Relaxed structures from a DFT study of these cases:
- an O vacancy with added H and OH near the interface of amorphous SiO2 on amorphous InGaZnO4 (model 2)
- an O vacancy near the interface of amorphous SiO2 on amorphous InGaZnO4 (model 2)

They can include metastable forms and reference structures, such as a clean host or a free molecule. Learned potentials proposed many of the starting structures, and made any amorphous part.

A periodic cell (Ga20H2In20O150Si35Zn20), relaxed in r2SCAN:
247
Lattice="11 0 0 0 11 0 0 0 26.7144" pbc="T T T"
In 8.368 5.807 0.1
In 0.005 9.042 0.114
Zn 9.023 1.178 0.242
O 6.986 1.472 0.158
O 3.535 9.079 0.183
O 7.238 3.969 0.547
Zn 10.708 3.553 0.623
O 6.661 6.921 0.753
O 6.79 9.51 0.941
Zn 5.915 0.218 1.041
O 9.738 10.564 0.998
Ga 2.547 10.545 1.124
Zn 2.678 7.587 1.272
O 9.737 7.833 1.342
Zn 2.342 2.561 1.729
O 3.943 6.233 1.692
O 4.229 0.076 1.812
O 9.538 2.428 1.8
O 1.447 9.198 1.834
O 1.009 4.09 2.024
O 9.06 5.34 2.095
O 1.615 0.863 2.174
In 8.481 9.238 2.287
Zn 10.693 6.553 2.375
Zn 10.554 0.735 2.454
In 7.877 3.439 2.589
In 5.698 6.655 2.606
O 1.475 6.84 2.947
O 3.519 3.325 2.973
In 2.813 5.24 3.183
O 6.585 1.982 3.337
O 7.451 7.635 3.458
Ga 4.557 10.251 3.463
O 8.924 10.828 3.542
O 6.733 5.057 3.636
Ga 1.619 8.589 3.649
O 3.53 8.741 3.7
In 0.037 3.6 3.789
Ga 8.471 5.984 3.839
O 6.357 10.182 3.755
Zn 4.803 2.378 4.008
Zn 1.907 0.832 4.272
O 0.143 1.634 4.258
Ga 7.343 0.667 4.434
O 9.127 4.071 4.399
O 4.417 6.24 4.414
O 10.047 6.738 4.431
O 3.852 0.612 4.49
O 0.905 10.011 4.621
O 1.522 4.633 5.068
Zn 6.874 8.674 5.109
Zn 10.07 0.083 5.15
Ga 5.711 5.122 5.32
Ga 3.706 7.701 5.45
O 1.783 7.768 5.541
O 8.623 1.344 5.641
O 4.554 3.622 5.59
O 5.023 8.993 5.959
Ga 2.747 3.601 6.11
In 0.232 6.318 6.11
O 6.639 6.714 6.101
O 8.305 9.56 6.082
O 6.172 0.943 6.206
O 2.344 1.784 6.252
In 9.03 3.24 6.406
O 7.028 4.206 6.385
In 4.3 0.047 6.495
Ga 1.073 9.466 6.458
O 10.962 10.95 6.931
O 3.972 6.65 7.017
O 9.54 5.296 7.11
Zn 6.139 2.666 7.232
O 2.68 9.864 7.245
Zn 7.858 0.376 7.277
Ga 7.724 5.775 7.293
Ga 0.878 1.463 7.387
O 10.885 3.003 7.401
O 10.855 8.299 7.426
Zn 5.569 7.718 7.474
Ga 9.037 8.819 7.558
O 2.777 4.088 7.874
O 8.03 2.255 8.106
O 1.064 6.082 8.156
Ga 2.958 5.925 8.335
O 8.182 7.385 8.335
O 4.43 0.574 8.559
Zn 0.05 4.465 8.668
Zn 3.337 2.475 8.831
O 8.362 10.106 8.766
O 1.676 1.388 9.047
O 5.377 3.028 8.96
O 7.171 5.217 9.034
O 5.409 8.694 9.042
In 3.537 9.678 9.145
Ga 0.658 7.79 9.198
O 2.567 7.727 9.538
Ga 8.602 2.666 9.78
O 4.132 5.713 9.786
Ga 8.71 6.13 9.77
Ga 5.626 4.613 9.86
O 0.496 9.535 10.019
Zn 9.838 10.548 9.986
O 9.968 1.481 10.127
O 9.49 4.35 10.1
O 10.324 7.025 10.191
In 7.043 8.899 10.264
In 5.254 1.282 10.402
Ga 0.705 1.963 10.471
O 1.074 3.792 10.736
O 3.675 2.59 10.816
O 7.338 2.081 11.039
O 3.51 10.569 11.029
Ga 3.703 7.058 11.107
O 7.887 7.077 11.138
O 6.094 10.562 11.298
O 8.746 9.696 11.484
Ga 2.762 3.906 11.606
O 5.832 4.702 11.693
In 1.587 10.078 11.709
Zn 10.613 4.645 11.821
O 5.317 7.819 11.837
O 0.913 1.055 12.037
O 2.979 5.671 12.215
In 9.687 7.902 12.185
O 2.739 8.255 12.274
In 7.645 0.354 12.389
Zn 6.829 3.315 12.567
In 6.695 6.347 12.712
In 4.435 9.621 12.724
O 10.82 6.259 12.783
Zn 1.485 7.031 13.164
O 0.329 9.011 13.283
O 6.127 1.769 13.405
O 10.321 3.32 13.384
O 2.611 3.393 13.378
O 8.032 4.616 13.356
In 0.985 2.049 13.822
O 8.207 7.514 13.765
O 2.43 10.513 13.759
O 8.909 0.587 13.887
In 3.481 5.048 14.233
O 5.591 10.431 14.218
Si 9.204 4.054 14.36
O 5.31 6.169 14.376
Si 1.153 9.834 14.455
Si 5.608 0.968 14.728
O 0.155 0.022 14.978
H 9.858 5.098 15.134
O 2.212 6.489 15.073
O 4.156 1.498 15.246
Si 9.521 10.877 15.164
Si 8.256 7.962 15.311
O 8.49 3.04 15.418
O 9.063 9.352 15.404
O 4.102 8.185 15.632
O 1.633 2.457 15.674
Si 5.362 7.165 15.689
O 1.511 8.913 15.724
O 6.697 8.036 15.792
O 6.633 1.231 15.971
Si 2.577 7.753 16.045
Si 3.15 2.392 16.119
O 3.883 3.954 16.138
O 8.979 6.949 16.339
Si 8.049 1.869 16.44
O 9.165 0.702 16.498
O 5.163 6.143 16.928
Si 4.672 4.689 17.417
O 2.56 7.534 17.634
O 3.114 1.973 17.667
O 5.9 3.795 17.89
Si 8.804 6.513 17.891
O 8.013 2.408 17.963
O 8.2 5.027 17.987
O 0.716 0.845 18.482
H 7.723 8.417 18.524
Si 7.388 3.764 18.55
O 3.651 4.847 18.633
O 10.269 6.502 18.564
O 7.766 7.473 18.681
Si 2.006 1.823 18.826
Si 2.655 7.955 19.196
O 1.423 3.249 19.321
O 3.034 9.507 19.44
O 9.871 9.81 19.444
Si 10.86 0.111 19.665
O 1.26 7.565 19.88
O 2.906 1.124 19.983
Si 10.924 6.691 20.026
O 3.775 7.087 19.953
Si 3.881 5.491 20.113
O 7.369 3.734 20.165
O 9.943 1.216 20.443
Si 2.596 10.638 20.53
Si 1.347 4.057 20.726
O 0.216 5.221 20.657
O 5.352 5.255 20.654
O 1.001 10.541 20.676
Si 9.394 9.101 20.878
O 2.756 4.804 21.041
O 9.949 7.594 20.952
O 7.791 9.147 21.163
Si 6.517 4.42 21.369
Si 9.405 0.747 21.91
O 1.099 2.928 21.856
O 7.785 0.652 22.037
O 9.895 10.169 22.039
O 3.253 10.486 21.966
O 7.394 5.429 22.245
O 5.808 3.283 22.266
O 5.697 9.939 22.442
Si 7.282 10.119 22.385
O 10.036 1.735 23.011
Si 4.398 10.649 23.069
Si 0.511 2.375 23.244
O 4.819 1.157 23.432
O 9.652 5.073 23.437
O 8.697 7.454 23.422
Si 8.245 5.893 23.541
Si 5.272 2.681 23.643
O 7.884 9.836 23.871
O 1.384 1.271 24.064
O 3.929 3.428 24.217
O 0.543 3.585 24.295
O 0.953 6.099 24.314
O 3.846 9.953 24.405
Si 10.8 4.983 24.542
Si 8.862 8.678 24.468
O 6.442 2.853 24.762
O 3.247 7.377 24.847
O 7.532 5.609 24.932
O 10.331 9.105 24.889
Si 2.071 6.425 25.435
Si 4.005 8.704 25.406
O 5.596 8.4 25.463
Si 1.206 1.3 25.69
Si 3.453 3.568 25.754
O 8.161 8.167 25.869
O 2.741 5 25.961
O 10.234 4.98 26.083
O 10.782 1.871 26.209
O 2.379 2.396 26.289
O 1.535 10.84 26.286
Si 6.363 2.932 26.384
O 1.316 7.191 26.638
Si 6.72 8.282 26.588
O 4.759 3.208 26.692

A periodic cell (Ga20H2In20O150Si35Zn20), relaxed in r2SCAN:
247
Lattice="11 0 0 0 11 0 0 0 26.7144" pbc="T T T"
O 6.98 1.475 0.148
In 8.369 5.809 0.099
In 0.003 9.045 0.11
Zn 9.016 1.179 0.242
O 3.533 9.084 0.178
O 7.234 3.973 0.545
Zn 10.703 3.553 0.627
O 6.668 6.929 0.751
O 6.795 9.517 0.933
Zn 5.912 0.221 1.038
O 9.737 10.566 0.996
Ga 2.545 10.548 1.126
Zn 2.678 7.592 1.271
O 9.735 7.834 1.336
Zn 2.335 2.566 1.739
O 3.947 6.242 1.692
O 4.228 0.078 1.812
O 9.529 2.428 1.797
O 1.446 9.2 1.833
O 1.004 4.094 2.026
O 9.059 5.344 2.094
O 1.613 0.865 2.175
In 8.483 9.243 2.286
Zn 10.694 6.558 2.372
Zn 10.552 0.741 2.456
In 7.877 3.446 2.591
In 5.702 6.664 2.605
O 1.477 6.846 2.946
O 3.52 3.334 2.971
In 2.818 5.249 3.187
O 6.584 1.989 3.336
O 7.454 7.643 3.458
Ga 4.558 10.259 3.465
O 8.925 10.834 3.541
O 6.735 5.066 3.637
Ga 1.618 8.595 3.65
O 3.53 8.75 3.702
In 0.042 3.612 3.799
Ga 8.474 5.991 3.839
O 6.358 10.189 3.754
Zn 4.803 2.388 4.01
Zn 1.906 0.838 4.275
O 0.144 1.643 4.257
Ga 7.344 0.675 4.434
O 9.127 4.078 4.399
O 4.421 6.252 4.415
O 10.052 6.743 4.427
O 3.852 0.621 4.49
O 0.905 10.019 4.621
O 1.526 4.644 5.071
Zn 6.876 8.682 5.112
Zn 10.07 0.091 5.152
Ga 5.713 5.133 5.323
Ga 3.708 7.712 5.452
O 1.784 7.777 5.541
O 8.624 1.354 5.64
O 4.555 3.634 5.589
O 5.025 9.005 5.96
Ga 2.75 3.612 6.114
In 0.232 6.33 6.114
O 6.641 6.725 6.105
O 8.307 9.57 6.085
O 6.174 0.954 6.206
O 2.346 1.794 6.253
In 9.031 3.25 6.408
O 7.029 4.216 6.388
In 4.302 0.059 6.497
Ga 1.075 9.477 6.46
O 10.964 10.961 6.931
O 3.974 6.661 7.017
O 9.541 5.307 7.108
Zn 6.142 2.676 7.237
O 2.682 9.874 7.245
Zn 7.861 0.385 7.278
Ga 7.726 5.786 7.298
Ga 0.88 1.474 7.389
O 10.888 3.014 7.4
O 10.857 8.31 7.428
Zn 5.57 7.73 7.478
Ga 9.039 8.83 7.563
O 2.78 4.1 7.877
O 8.033 2.264 8.107
O 1.065 6.093 8.159
Ga 2.96 5.939 8.338
O 8.184 7.396 8.339
O 4.433 0.586 8.56
Zn 0.055 4.474 8.67
Zn 3.34 2.488 8.834
O 8.364 10.117 8.769
O 1.679 1.401 9.048
O 5.38 3.041 8.964
O 7.176 5.228 9.039
O 5.41 8.705 9.046
In 3.538 9.69 9.148
Ga 0.66 7.802 9.202
O 2.57 7.738 9.538
Ga 8.606 2.677 9.781
O 4.139 5.73 9.785
Ga 8.713 6.144 9.777
Ga 5.63 4.627 9.866
O 0.502 9.55 10.018
Zn 9.84 10.557 9.991
O 9.971 1.491 10.129
O 9.495 4.362 10.1
O 10.325 7.041 10.197
In 7.043 8.911 10.271
In 5.256 1.294 10.406
Ga 0.707 1.973 10.473
O 1.077 3.803 10.733
O 3.678 2.601 10.819
O 7.342 2.095 11.039
O 3.514 10.582 11.031
Ga 3.71 7.071 11.108
O 7.89 7.09 11.147
O 6.098 10.576 11.301
O 8.748 9.708 11.49
Ga 2.762 3.917 11.607
O 5.834 4.721 11.699
In 1.591 10.091 11.711
Zn 10.618 4.659 11.819
O 5.323 7.834 11.844
O 0.917 1.068 12.041
O 2.98 5.684 12.21
In 9.684 7.913 12.201
O 2.744 8.268 12.272
In 7.649 0.368 12.393
Zn 6.834 3.332 12.565
In 6.702 6.364 12.726
In 4.439 9.636 12.729
O 10.824 6.27 12.784
Zn 1.486 7.048 13.16
O 8.04 4.635 13.348
O 0.336 9.023 13.284
O 6.133 1.787 13.403
O 10.328 3.341 13.387
O 2.608 3.408 13.38
In 0.984 2.062 13.827
O 8.219 7.52 13.789
O 2.438 10.521 13.761
O 8.914 0.604 13.89
In 3.479 5.066 14.227
O 5.597 10.451 14.219
Si 9.21 4.079 14.357
O 5.309 6.177 14.384
Si 1.158 9.848 14.457
Si 5.617 0.988 14.728
O 0.162 0.039 14.974
H 9.858 5.129 15.131
O 2.206 6.501 15.072
O 4.165 1.52 15.242
Si 9.526 10.894 15.167
Si 8.254 7.984 15.336
O 8.495 3.069 15.417
O 9.075 9.368 15.405
O 4.098 8.189 15.638
O 1.639 2.466 15.679
Si 5.364 7.177 15.694
O 1.511 8.928 15.729
O 6.688 8.059 15.781
O 6.642 1.258 15.969
Si 2.572 7.763 16.046
Si 3.157 2.412 16.115
O 3.881 3.979 16.132
Si 8.059 1.893 16.435
O 8.959 6.968 16.375
O 9.179 0.732 16.495
O 5.188 6.153 16.941
Si 4.67 4.7 17.415
O 2.557 7.541 17.636
O 3.139 2.008 17.667
O 5.876 3.78 17.899
Si 8.796 6.541 17.926
O 8.03 2.445 17.954
O 8.116 5.088 18.041
O 0.749 0.877 18.479
Si 7.363 3.769 18.56
O 3.651 4.876 18.632
O 10.275 6.45 18.569
O 7.893 7.679 18.645
Si 2.038 1.85 18.829
Si 2.651 7.973 19.193
O 1.453 3.271 19.335
H 7.328 7.51 19.403
O 3.02 9.525 19.433
O 9.922 9.838 19.412
Si 10.883 0.146 19.656
O 1.26 7.572 19.879
O 2.946 1.144 19.978
Si 10.93 6.688 20.024
O 3.782 7.114 19.953
Si 3.891 5.517 20.11
O 7.348 3.711 20.176
O 9.945 1.243 20.422
Si 2.611 10.664 20.528
O 5.381 5.298 20.628
Si 1.373 4.071 20.743
O 0.241 5.235 20.685
O 1.016 10.603 20.692
Si 9.393 9.121 20.811
O 9.931 7.604 20.913
O 2.786 4.821 21.054
O 7.788 9.145 21.127
Si 6.508 4.423 21.37
Si 9.408 0.756 21.884
O 1.126 2.936 21.866
O 7.787 0.657 22.013
O 9.883 10.174 21.995
O 3.273 10.49 21.959
O 7.399 5.432 22.235
O 5.765 3.314 22.268
O 5.711 9.932 22.434
Si 7.296 10.12 22.361
O 10.045 1.732 22.992
Si 4.415 10.647 23.063
Si 0.517 2.372 23.242
O 4.838 1.155 23.425
O 9.652 5.068 23.436
O 8.701 7.451 23.411
Si 8.248 5.892 23.539
Si 5.258 2.686 23.646
O 7.901 9.838 23.845
O 1.384 1.268 24.068
O 3.909 3.414 24.222
O 0.539 3.58 24.297
O 0.952 6.095 24.314
O 3.855 9.953 24.398
Si 10.799 4.979 24.543
Si 8.869 8.678 24.454
O 6.433 2.869 24.758
O 3.245 7.38 24.845
O 7.531 5.613 24.928
O 10.339 9.102 24.879
Si 2.069 6.427 25.435
Si 4.006 8.705 25.403
O 5.596 8.398 25.461
Si 1.2 1.301 25.694
Si 3.444 3.566 25.761
O 8.162 8.176 25.854
O 2.74 5.002 25.963
O 10.231 4.979 26.083
O 10.775 1.871 26.209
O 2.37 2.398 26.298
O 1.532 10.84 26.288
Si 6.359 2.938 26.382
O 1.315 7.194 26.636
Si 6.725 8.288 26.582
O 4.754 3.209 26.692

A periodic cell (Ga20H2In20O150Si35Zn20, charge +1, net moment 1 μB), relaxed in r2SCAN:
247
Lattice="11 0 0 0 11 0 0 0 26.7144" pbc="T T T"
In 8.337 5.762 0.058
In 0 9.059 0.134
Zn 8.997 1.202 0.236
O 6.96 1.462 0.153
O 3.538 9.098 0.187
O 7.221 3.95 0.544
Zn 10.706 3.563 0.616
O 6.667 6.9 0.748
O 6.787 9.487 0.937
Zn 5.875 0.167 0.95
O 9.703 10.597 1.044
Ga 2.549 10.558 1.134
Zn 2.677 7.602 1.266
O 9.755 7.892 1.395
Zn 2.342 2.582 1.715
O 3.942 6.247 1.688
O 4.232 0.091 1.816
O 9.533 2.44 1.796
O 1.447 9.221 1.845
O 1.005 4.106 2.02
O 9.054 5.356 2.073
O 1.624 0.882 2.202
In 8.456 9.25 2.312
Zn 10.572 0.779 2.448
Zn 10.699 6.554 2.354
In 7.88 3.451 2.586
In 5.702 6.658 2.596
O 1.478 6.857 2.941
O 3.487 3.327 3.006
In 2.812 5.259 3.177
O 6.601 2.02 3.393
O 7.45 7.646 3.462
Ga 4.577 10.262 3.459
O 6.742 5.072 3.631
Ga 1.605 8.602 3.65
O 8.961 10.876 3.562
O 3.522 8.773 3.713
O 6.388 10.189 3.749
In 0.053 3.623 3.794
Ga 8.48 5.997 3.822
Zn 4.802 2.4 4.006
Zn 1.924 0.873 4.29
O 0.137 1.649 4.266
O 9.133 4.063 4.391
O 4.423 6.253 4.407
O 10.057 6.73 4.421
O 3.878 0.617 4.504
Ga 7.32 0.684 4.465
O 0.862 10.027 4.628
O 1.529 4.66 5.069
Zn 6.888 8.664 5.125
Zn 10.088 0.057 5.152
Ga 5.721 5.137 5.312
Ga 3.711 7.716 5.44
O 1.782 7.793 5.533
O 4.572 3.633 5.606
O 8.666 1.303 5.673
O 5.041 9.005 5.953
Ga 2.757 3.631 6.103
In 0.232 6.329 6.114
O 6.634 6.721 6.105
O 8.348 9.553 6.058
O 6.221 0.947 6.204
O 2.331 1.815 6.212
In 9.048 3.269 6.403
O 7.047 4.213 6.367
In 4.335 0.036 6.499
Ga 1.084 9.467 6.466
O 10.969 10.979 6.909
O 3.965 6.668 7.004
O 9.541 5.314 7.095
Zn 6.135 2.696 7.22
O 2.686 9.889 7.239
Zn 7.872 0.378 7.322
Ga 7.731 5.787 7.291
Ga 0.888 1.495 7.373
O 10.886 3.024 7.405
O 10.863 8.318 7.429
Zn 5.563 7.718 7.484
Ga 9.04 8.818 7.565
O 2.782 4.102 7.872
O 8.016 2.272 8.089
O 1.066 6.091 8.152
Ga 2.96 5.95 8.336
O 8.178 7.39 8.334
O 4.446 0.594 8.545
Zn 0.092 4.464 8.705
Zn 3.358 2.493 8.822
O 8.366 10.109 8.762
O 5.38 3.045 8.949
O 1.699 1.409 9.023
O 7.182 5.212 9.024
O 5.412 8.726 9.027
In 3.533 9.693 9.149
Ga 0.661 7.802 9.206
O 2.571 7.736 9.526
Ga 8.608 2.668 9.779
O 4.153 5.739 9.769
Ga 8.716 6.132 9.774
Ga 5.637 4.632 9.864
O 0.504 9.556 10.005
Zn 9.825 10.543 10.016
O 9.981 1.481 10.074
O 9.495 4.35 10.095
O 10.321 7.04 10.185
In 7.019 8.881 10.297
In 5.256 1.281 10.416
Ga 0.711 1.961 10.453
O 1.077 3.8 10.698
O 3.689 2.614 10.794
O 7.34 2.073 11.023
O 3.512 10.592 11.024
Ga 3.719 7.066 11.107
O 7.889 7.067 11.144
O 6.087 10.563 11.298
O 8.731 9.691 11.49
Ga 2.756 3.919 11.594
O 5.841 4.71 11.69
In 1.588 10.085 11.707
Zn 10.616 4.64 11.821
O 5.335 7.835 11.828
O 0.917 1.065 12.021
O 2.987 5.677 12.2
In 9.681 7.9 12.206
O 2.752 8.265 12.259
In 7.616 0.339 12.424
Zn 6.849 3.322 12.555
In 6.706 6.347 12.733
In 4.428 9.63 12.737
O 10.84 6.263 12.76
Zn 1.494 7.043 13.165
O 8.052 4.624 13.329
O 0.34 9.013 13.269
O 6.113 1.791 13.388
O 10.335 3.333 13.376
O 2.602 3.394 13.354
O 2.438 10.513 13.748
In 0.981 2.046 13.821
O 8.223 7.503 13.785
O 8.929 0.609 13.868
In 3.473 5.043 14.23
O 5.621 10.456 14.195
Si 9.217 4.074 14.35
O 5.301 6.166 14.369
Si 1.158 9.838 14.449
Si 5.614 0.992 14.724
O 0.163 0.033 14.958
H 9.865 5.133 15.112
O 2.205 6.492 15.059
O 4.157 1.501 15.241
Si 9.525 10.892 15.154
Si 8.253 7.978 15.332
O 8.502 3.067 15.407
O 9.067 9.367 15.377
O 4.095 8.181 15.618
O 1.64 2.465 15.664
Si 5.359 7.166 15.683
O 1.508 8.916 15.716
O 6.683 8.048 15.763
O 6.646 1.265 15.952
Si 2.571 7.753 16.039
Si 3.152 2.396 16.119
O 3.879 3.963 16.127
Si 8.063 1.895 16.43
O 8.962 6.973 16.375
O 9.179 0.729 16.481
O 5.179 6.141 16.926
Si 4.667 4.69 17.412
O 2.558 7.536 17.626
O 3.125 1.992 17.668
O 8.033 2.444 17.947
O 5.871 3.768 17.892
Si 8.788 6.538 17.926
O 8.101 5.087 18.023
O 0.736 0.869 18.488
Si 7.36 3.766 18.552
O 3.645 4.87 18.625
O 10.262 6.437 18.573
O 7.883 7.676 18.641
Si 2.028 1.839 18.837
Si 2.643 7.968 19.187
O 1.448 3.264 19.338
H 7.311 7.505 19.392
O 3.01 9.521 19.428
O 9.907 9.833 19.425
Si 10.873 0.139 19.666
O 3.772 7.109 19.946
O 1.25 7.569 19.866
O 2.935 1.134 19.986
Si 10.924 6.682 20.024
Si 3.886 5.513 20.102
O 7.348 3.709 20.169
O 9.938 1.234 20.439
Si 2.6 10.651 20.53
O 5.38 5.301 20.612
Si 1.373 4.068 20.743
O 0.242 5.231 20.691
O 1.006 10.591 20.699
Si 9.386 9.112 20.823
O 9.927 7.596 20.919
O 2.788 4.813 21.051
O 7.783 9.132 21.148
Si 6.512 4.435 21.356
Si 9.405 0.746 21.9
O 1.126 2.935 21.872
O 7.785 0.648 22.041
O 9.876 10.162 22.014
O 3.259 10.466 21.964
O 7.411 5.457 22.202
O 5.774 3.34 22.276
O 5.704 9.933 22.446
Si 7.289 10.11 22.375
O 10.046 1.724 23.007
Si 4.404 10.652 23.058
Si 0.517 2.369 23.243
O 4.811 1.17 23.396
O 9.645 5.042 23.43
O 8.748 7.439 23.433
Si 8.253 5.889 23.517
Si 5.245 2.693 23.634
O 7.88 9.813 23.866
O 1.383 1.266 24.077
O 3.899 3.423 24.222
O 0.544 3.576 24.306
O 0.935 6.104 24.32
O 3.864 9.974 24.416
Si 10.794 4.972 24.534
Si 8.871 8.675 24.468
O 6.412 2.85 24.762
O 7.505 5.6 24.892
O 3.226 7.396 24.856
O 10.321 9.149 24.919
Si 2.052 6.437 25.439
Si 4.003 8.714 25.404
O 5.591 8.386 25.468
Si 1.189 1.304 25.695
Si 3.43 3.576 25.756
O 8.17 8.141 25.867
O 2.725 5.012 25.968
O 10.219 4.978 26.076
O 10.762 1.869 26.217
O 2.355 2.407 26.306
O 1.514 10.851 26.316
Si 6.333 2.922 26.38
O 1.301 7.202 26.648
Si 6.726 8.258 26.579
O 4.734 3.21 26.699

A periodic cell (Ga20H2In20O150Si35Zn20), relaxed in HSE06:
247
Lattice="11 0 0 0 11 0 0 0 26.7144" pbc="T T T"
O 6.942 1.433 0.121
In 8.315 5.719 0.052
In 0.01 9.059 0.118
O 3.548 9.105 0.148
Zn 9.003 1.173 0.209
O 7.214 3.921 0.535
Zn 10.685 3.554 0.629
O 6.681 6.888 0.739
O 6.814 9.468 0.931
Zn 5.883 0.138 0.96
O 9.741 10.581 0.983
Ga 2.549 10.572 1.119
Zn 2.701 7.615 1.254
O 9.792 7.896 1.393
Zn 2.317 2.606 1.74
O 3.973 6.278 1.714
O 4.233 0.066 1.812
O 9.487 2.42 1.75
O 1.477 9.216 1.824
O 0.966 4.111 2.038
O 9.039 5.354 2.052
O 1.627 0.89 2.167
Zn 10.72 6.545 2.345
In 8.507 9.259 2.284
Zn 10.546 0.777 2.433
In 7.888 3.445 2.595
In 5.731 6.672 2.607
O 1.502 6.863 2.943
O 3.496 3.37 2.985
In 2.849 5.292 3.201
O 6.592 2.032 3.379
O 7.464 7.654 3.452
Ga 4.559 10.284 3.478
O 8.92 10.845 3.535
O 6.752 5.084 3.637
Ga 1.635 8.613 3.642
O 3.536 8.778 3.724
In 0.078 3.643 3.841
Ga 8.489 6.001 3.8
O 6.354 10.208 3.77
Zn 4.793 2.415 4.013
O 0.142 1.667 4.226
Zn 1.905 0.851 4.273
Ga 7.346 0.688 4.429
O 9.143 4.072 4.37
O 4.439 6.278 4.42
O 10.072 6.709 4.406
O 3.858 0.638 4.51
O 0.916 10.03 4.616
Zn 10.08 0.116 5.139
O 1.54 4.678 5.081
Zn 6.883 8.697 5.112
Ga 5.732 5.153 5.32
Ga 3.713 7.733 5.457
O 1.786 7.801 5.539
O 8.62 1.356 5.639
O 4.561 3.674 5.584
O 5.033 9.017 5.971
Ga 2.765 3.647 6.122
In 0.244 6.367 6.102
O 6.637 6.726 6.12
O 8.313 9.572 6.094
O 6.175 0.963 6.232
O 2.332 1.843 6.239
In 9.016 3.253 6.38
O 7.044 4.224 6.386
In 4.323 0.058 6.51
Ga 1.091 9.504 6.458
O 10.99 10.991 6.913
O 3.952 6.697 7.027
O 9.548 5.318 7.076
Zn 7.867 0.389 7.278
Zn 6.159 2.689 7.253
Ga 7.736 5.792 7.298
O 2.696 9.893 7.253
Ga 0.882 1.511 7.381
O 10.864 3.029 7.365
O 10.868 8.341 7.43
Zn 5.56 7.735 7.487
Ga 9.046 8.837 7.568
O 2.797 4.133 7.88
O 8.046 2.278 8.109
O 1.05 6.112 8.148
Ga 2.947 5.968 8.35
O 8.205 7.393 8.324
O 4.425 0.596 8.573
Zn 10.961 4.526 8.594
O 8.37 10.115 8.774
Zn 3.33 2.525 8.858
O 1.661 1.458 9.046
O 5.384 3.06 8.974
O 7.167 5.257 9.036
O 5.421 8.725 9.053
Ga 0.649 7.822 9.21
In 3.549 9.692 9.154
O 2.555 7.747 9.54
Ga 8.609 2.686 9.785
O 4.14 5.759 9.789
Ga 8.693 6.174 9.786
Ga 5.625 4.651 9.867
O 0.492 9.562 10.039
Zn 9.83 10.569 10.011
O 9.969 1.505 10.147
O 9.487 4.383 10.084
O 10.305 7.07 10.197
In 7.036 8.946 10.282
In 5.265 1.315 10.391
Ga 0.702 1.984 10.493
O 3.704 2.621 10.836
O 1.079 3.79 10.807
O 7.344 2.106 11.044
O 3.495 10.558 11.034
Ga 3.696 7.069 11.129
O 7.867 7.122 11.15
O 6.089 10.606 11.292
O 8.725 9.721 11.501
Ga 2.761 3.902 11.648
O 5.857 4.745 11.694
In 1.581 10.09 11.723
Zn 10.612 4.665 11.828
O 5.299 7.844 11.866
O 0.927 1.073 12.056
O 2.99 5.672 12.229
In 9.663 7.928 12.207
O 2.722 8.261 12.276
In 7.628 0.383 12.402
Zn 6.828 3.344 12.571
In 6.689 6.381 12.731
In 4.414 9.636 12.728
O 10.799 6.291 12.772
Zn 1.462 7.053 13.176
O 0.321 9.024 13.287
O 6.142 1.791 13.417
O 10.319 3.341 13.405
O 2.619 3.411 13.419
O 8.031 4.635 13.376
In 0.978 2.08 13.832
O 8.201 7.527 13.793
O 2.423 10.506 13.764
O 8.88 0.56 13.906
In 3.472 5.079 14.247
O 5.567 10.46 14.203
Si 9.199 4.072 14.375
O 5.3 6.179 14.39
Si 1.141 9.845 14.46
Si 5.611 0.986 14.729
O 0.142 0.028 14.978
O 2.198 6.506 15.075
O 4.167 1.53 15.245
H 9.854 5.113 15.155
Si 9.512 10.871 15.181
Si 8.241 7.973 15.343
O 8.491 3.049 15.424
O 9.074 9.344 15.431
O 4.09 8.185 15.643
O 1.636 2.442 15.683
Si 5.354 7.176 15.699
O 1.502 8.925 15.728
O 6.677 8.055 15.786
O 6.635 1.237 15.97
Si 2.564 7.766 16.046
Si 3.153 2.409 16.117
O 3.865 3.981 16.141
Si 8.049 1.873 16.437
O 8.936 6.939 16.369
O 9.165 0.712 16.504
O 5.173 6.15 16.938
Si 4.667 4.698 17.415
O 2.55 7.536 17.631
O 3.143 2.004 17.666
O 5.883 3.786 17.876
Si 8.792 6.526 17.924
O 8.014 2.426 17.954
O 8.138 5.065 18.055
O 0.76 0.877 18.486
Si 7.36 3.756 18.552
O 3.665 4.871 18.643
O 10.272 6.458 18.56
O 7.875 7.655 18.63
Si 2.05 1.845 18.832
Si 2.652 7.97 19.184
O 1.47 3.265 19.34
H 7.351 7.507 19.417
O 3.021 9.521 19.414
O 9.939 9.84 19.413
Si 10.899 0.145 19.658
O 3.782 7.116 19.946
O 1.264 7.569 19.868
O 2.96 1.134 19.973
Si 10.935 6.689 20.01
Si 3.893 5.523 20.114
O 7.323 3.697 20.165
O 9.958 1.238 20.422
Si 2.624 10.653 20.514
O 5.377 5.311 20.644
Si 1.379 4.077 20.737
O 0.245 5.234 20.663
O 1.032 10.601 20.69
Si 9.416 9.124 20.808
O 9.945 7.607 20.903
O 2.784 4.833 21.052
O 7.814 9.145 21.122
Si 6.507 4.424 21.361
Si 9.426 0.753 21.882
O 1.127 2.952 21.866
O 3.297 10.457 21.935
O 7.811 0.649 22.02
O 9.903 10.174 21.992
O 7.423 5.43 22.198
O 5.773 3.325 22.27
O 5.741 9.934 22.418
Si 7.325 10.111 22.358
O 10.058 1.734 22.985
Si 4.437 10.639 23.035
Si 0.522 2.383 23.238
O 4.832 1.155 23.381
O 9.657 5.062 23.429
O 8.715 7.436 23.407
Si 8.254 5.883 23.512
Si 5.252 2.678 23.63
O 7.92 9.816 23.843
O 1.39 1.283 24.063
O 3.905 3.403 24.207
O 0.54 3.587 24.292
O 0.949 6.098 24.317
O 3.9 9.947 24.377
Si 10.798 4.982 24.539
Si 8.882 8.656 24.455
O 6.417 2.84 24.75
O 3.247 7.39 24.822
O 7.509 5.588 24.881
O 10.342 9.084 24.895
Si 2.078 6.438 25.421
Si 4.023 8.703 25.384
O 5.607 8.371 25.467
Si 1.2 1.321 25.686
Si 3.441 3.572 25.741
O 8.176 8.135 25.848
O 2.764 5.019 25.939
O 10.214 4.979 26.069
O 10.774 1.88 26.193
O 2.357 2.427 26.289
O 1.542 10.866 26.283
Si 6.333 2.896 26.37
O 1.337 7.202 26.627
Si 6.743 8.246 26.576
O 4.739 3.198 26.676
